Relaxed structures: Fm-3m HfO2(110) on P2/c NiWO4(120)

3 cells of HfO2(110) on 1 of NiWO4(120), with [001] along [001]; the film is strained by +0.3% and −2.9% in the plane and +0.8% along its normal. The learned potential PET-MAD placed the film on the substrate, for up to three pairs of terminations. DFT then relaxed up to 6 Å on each side of the interface, with the rest of the substrate held and the rest of the film rigid, and the same atoms of each slab alone.

The strained slab of Fm-3m HfO2(110) alone (33 Hf and 66 O atoms), relaxed in r2SCAN+rVV10:
99
Lattice="4.89 0 0 -0.0401 10.7144 0 0 0 32" pbc="T T F"
O 0.367 0.603 6.985
O 2.748 0.611 6.995
O 0.354 4.181 6.985
O 2.735 4.176 6.995
O 0.341 7.747 6.982
O 2.722 7.753 6.997
Hf 1.525 2.393 7.23
Hf 1.506 5.965 7.23
Hf 1.494 9.536 7.23
Hf 3.981 0.607 8.657
Hf 3.967 4.178 8.657
Hf 3.952 7.75 8.656
O 0.278 2.395 8.823
O 2.734 2.39 8.826
O 0.262 5.968 8.827
O 2.718 5.961 8.823
O 0.249 9.535 8.825
O 2.705 9.537 8.825
O 0.422 0.606 10.628
O 2.873 0.609 10.608
O 0.408 4.177 10.629
O 2.859 4.181 10.607
O 0.398 7.749 10.633
O 2.848 7.751 10.604
Hf 1.573 2.394 10.677
Hf 1.559 5.966 10.677
Hf 1.546 9.537 10.677
Hf 4.018 0.608 12.416
O 0.346 2.395 12.416
O 2.787 2.392 12.416
Hf 4.005 4.179 12.416
O 0.333 5.966 12.416
O 2.774 5.963 12.416
Hf 3.991 7.751 12.416
O 0.32 9.537 12.416
O 2.76 9.534 12.416
O 0.349 0.606 14.211
O 2.798 0.609 14.212
Hf 1.566 2.393 14.212
O 0.335 4.177 14.211
O 2.785 4.18 14.212
Hf 1.553 5.965 14.212
O 0.322 7.749 14.211
O 2.771 7.752 14.212
Hf 1.539 9.536 14.212
Hf 4.018 0.608 16.008
O 0.346 2.395 16.008
O 2.787 2.392 16.007
Hf 4.005 4.179 16.008
O 0.333 5.966 16.008
O 2.774 5.963 16.007
Hf 3.991 7.751 16.008
O 0.32 9.537 16.008
O 2.76 9.534 16.007
O 0.349 0.606 17.803
O 2.798 0.609 17.803
Hf 1.566 2.393 17.803
O 0.335 4.177 17.803
O 2.785 4.18 17.803
Hf 1.553 5.965 17.803
O 0.322 7.749 17.803
O 2.771 7.752 17.803
Hf 1.539 9.536 17.803
Hf 4.018 0.608 19.599
O 0.346 2.395 19.599
O 2.787 2.392 19.598
Hf 4.005 4.179 19.599
O 0.333 5.966 19.599
O 2.774 5.963 19.598
Hf 3.991 7.751 19.599
O 0.32 9.537 19.599
O 2.76 9.534 19.598
Hf 1.568 2.396 21.331
Hf 1.555 5.968 21.331
Hf 1.541 9.539 21.331
O 0.365 0.606 21.395
O 2.815 0.608 21.399
O 0.352 4.177 21.395
O 2.802 4.18 21.399
O 0.338 7.748 21.395
O 2.788 7.751 21.399
O 0.323 2.394 23.187
O 2.779 2.391 23.183
O 0.31 5.966 23.187
O 2.765 5.962 23.183
O 0.296 9.537 23.187
O 2.752 9.534 23.183
Hf 4.01 0.606 23.339
Hf 3.997 4.177 23.339
Hf 3.983 7.749 23.339
Hf 1.558 2.392 24.78
Hf 1.545 5.964 24.78
Hf 1.532 9.535 24.78
O 0.383 0.604 25.026
O 2.764 0.606 25.019
O 0.37 4.175 25.026
O 2.751 4.178 25.019
O 0.356 7.747 25.026
O 2.738 7.749 25.019
